Relaxed surfaces of Pd6Si5Rh4Cd (Pm)

Miller indices refer to the conventional cell with roughly a = 5.8 Å, b = 3.9 Å, c = 10.0 Å, beta = 95.1°. A slab's termination, or an adsorbate's site, needn't be the most stable one. Unless it was free, the lattice is the bulk crystal's, which may come from another functional.

A (100) slab (4 Cd, 24 Pd, 16 Rh and 20 Si atoms), relaxed in PBEsol with the first 24 atoms held:
64
Lattice="7.8532 0 0 0 10.2846 0 0 0 25.4542" pbc="T T F"
Si 1.963 8.793 10.823
Si 5.89 8.793 10.823
Pd 0 10.17 11.312
Pd 3.927 10.17 11.312
Si 0 5.217 11.483
Si 3.927 5.217 11.483
Cd 1.963 1.679 12.096
Cd 5.89 1.679 12.096
Pd 0 7.452 12.271
Pd 3.927 7.452 12.271
Rh 1.963 4.637 12.727
Rh 5.89 4.637 12.727
Rh 1.963 9.264 13.163
Rh 5.89 9.264 13.163
Pd 0 2.739 13.667
Pd 3.927 2.739 13.667
Si 1.963 6.917 13.749
Si 5.89 6.917 13.749
Si 0 0.288 13.852
Si 3.927 0.288 13.852
Pd 0 5.563 14.541
Pd 3.927 5.563 14.541
Si 1.963 3.586 14.841
Si 5.89 3.586 14.841
Rh 5.89 4.494 7.55
Rh 5.89 8.935 7.806
Rh 1.963 9.011 7.816
Pd 3.966 2.339 8.116
Pd 7.814 2.339 8.116
Si 5.89 6.639 8.283
Si 1.963 6.795 8.384
Si 3.931 10.224 8.443
Si 7.849 10.224 8.443
Si 1.963 3.248 9.028
Pd 0.323 5.118 8.953
Pd 3.603 5.118 8.953
Si 5.89 3.148 9.319
Pd 3.94 7.933 9.386
Pd 7.84 7.933 9.386
Rh 5.89 0.786 9.497
Rh 1.963 0.887 9.472
Rh 5.89 6.408 10.617
Rh 1.963 6.465 10.718
Pd 0.007 3.012 10.777
Pd 3.919 3.012 10.777
Rh 1.963 1.239 14.934
Rh 5.89 1.189 14.921
Pd 4.003 8.363 14.89
Pd 7.777 8.363 14.89
Rh 1.963 6.856 16.096
Rh 5.89 6.549 16.179
Pd 4.29 3.116 16.443
Pd 7.49 3.116 16.443
Pd 0.004 0.173 16.596
Pd 3.923 0.173 16.596
Si 5.89 8.912 16.662
Si 1.963 9.051 16.947
Rh 1.963 4.298 17.012
Si 0.037 5.617 16.994
Si 3.889 5.617 16.994
Cd 1.963 1.729 17.708
Pd 3.973 7.893 17.693
Pd 7.806 7.893 17.693
Cd 5.89 1.481 17.909

A (210) slab (5 Cd, 30 Pd, 20 Rh and 25 Si atoms), relaxed in PBEsol with the first 27 atoms held:
80
Lattice="9.6176 0 0 -0.4361 10.2754 0 0 0 24.8013" pbc="T T F"
Rh 5.468 4.096 10.492
Si 5.711 1.735 10.694
Pd 3.263 2.398 10.672
Pd 8.091 3.179 10.746
Si 0.905 3.817 10.823
Si 1.392 7.172 11.715
Cd 6.142 8.874 11.735
Pd 3.831 7.46 11.782
Rh 1.373 9.622 11.836
Pd 8.695 7.922 11.887
Si 9.134 0.1 12.039
Pd 4.448 0.303 12.225
Rh 6.631 5.934 12.251
Si 4.336 5.256 12.365
Rh 7.078 1.322 12.607
Pd 9.318 5.121 12.602
Rh 2.262 3.96 12.755
Pd 0.056 2.262 12.935
Si 2.505 1.599 12.957
Pd 4.884 3.043 13.009
Si 7.316 3.681 13.086
Si 7.803 7.036 13.978
Pd 0.625 7.324 14.045
Cd 2.936 8.738 13.998
Rh 7.784 9.486 14.099
Pd 5.488 7.786 14.15
Si 5.491 10.239 14.302
Cd 2.785 8.97 7.005
Si 7.631 7.514 7.231
Pd 0.342 7.597 7.34
Pd 5.362 8.156 7.365
Rh 7.698 9.9 7.489
Si 5.94 0.27 7.755
Pd 1.309 0.517 7.824
Rh 3.382 5.944 7.752
Si 1.113 5.506 7.981
Pd 6.178 5.459 8.078
Rh 3.944 1.435 8.164
Rh 8.713 4.279 8.243
Si 9.02 1.938 8.375
Pd 6.51 2.526 8.363
Pd 1.764 3.291 8.44
Si 4.256 3.812 8.428
Si 4.541 7.117 9.379
Cd -0.29 9.015 9.5
Pd 6.976 7.609 9.582
Pd 2.243 7.974 9.552
Rh 4.528 9.579 9.664
Si 2.742 0.192 9.794
Pd 7.629 0.461 9.997
Si 7.522 5.374 10.078
Rh 0.184 6.063 10.056
Rh 0.667 1.484 10.359
Pd 2.9 5.231 10.378
Rh 3.376 5.935 14.404
Pd 1.23 0.082 14.482
Si 1.142 5.098 14.658
Pd 6.088 5.057 14.783
Rh 3.873 1.187 14.852
Rh 8.685 3.8 14.991
Pd 6.45 2.207 15.128
Si 8.871 1.413 15.215
Pd 1.67 2.813 15.153
Si 4.07 3.588 15.306
Si 4.498 6.931 16.297
Pd 7.003 7.251 16.315
Rh 4.553 9.371 16.341
Pd 2.241 7.711 16.482
Si 2.26 10.136 16.567
Pd 7.518 0.094 16.682
Rh 0.134 5.751 16.656
Cd -0.33 8.627 16.671
Si 7.525 4.982 16.787
Pd 2.806 4.895 16.884
Rh 0.654 1.104 17.035
Rh 5.443 3.85 17.167
Si 5.648 1.505 17.333
Pd 3.278 2.105 17.36
Pd 8.077 2.753 17.44
Si 0.84 3.48 17.381

A (10-1) slab (3 Cd, 18 Pd, 12 Rh and 15 Si atoms), relaxed in PBEsol with the first 16 atoms held:
48
Lattice="3.9266 0 0 0 11.323 0 0 0 28.7056" pbc="T T F"
Pd 0 6.873 12.219
Si 0 9.273 12.309
Rh 1.963 4.905 12.451
Si 0 3.409 12.652
Pd 0 0.179 13.345
Rh 1.963 2.294 13.454
Rh 1.963 9.459 13.715
Si 1.963 6.851 13.826
Pd 0 4.972 14.432
Si 1.963 0.344 14.784
Pd 0 7.813 14.925
Pd 0 2.214 15.489
Si 1.963 3.783 15.461
Pd 0 10.788 15.972
Rh 1.963 6.117 16.097
Cd 1.963 8.993 16.486
Pd 0 9.322 7.312
Rh 1.963 7.217 7.401
Si 0 0.317 7.536
Si 0 5.741 7.562
Pd 0 2.602 8.194
Rh 1.963 4.743 8.501
Rh 1.963 0.506 8.683
Si 1.963 9.104 8.764
Pd 0 7.31 9.382
Si 1.963 2.701 9.6
Pd 0 10.184 9.951
Si 1.963 6.151 10.448
Pd 0 4.58 10.478
Pd 0 1.863 10.888
Rh 1.963 8.475 11.062
Cd 1.963 0.071 11.455
Pd 0 4.524 17.247
Si 0 6.931 17.379
Rh 1.963 2.573 17.491
Si 0 1.098 17.684
Pd 0 9.177 18.337
Rh 1.963 11.204 18.26
Si 1.963 4.601 18.811
Rh 1.963 7.185 18.764
Pd 0 2.685 19.47
Pd 0 5.524 19.927
Si 1.963 9.427 19.919
Si 1.963 1.487 20.214
Pd 0 11.293 20.245
Pd 0 8.256 20.803
Rh 1.963 3.765 20.92
Cd 1.963 6.467 21.638
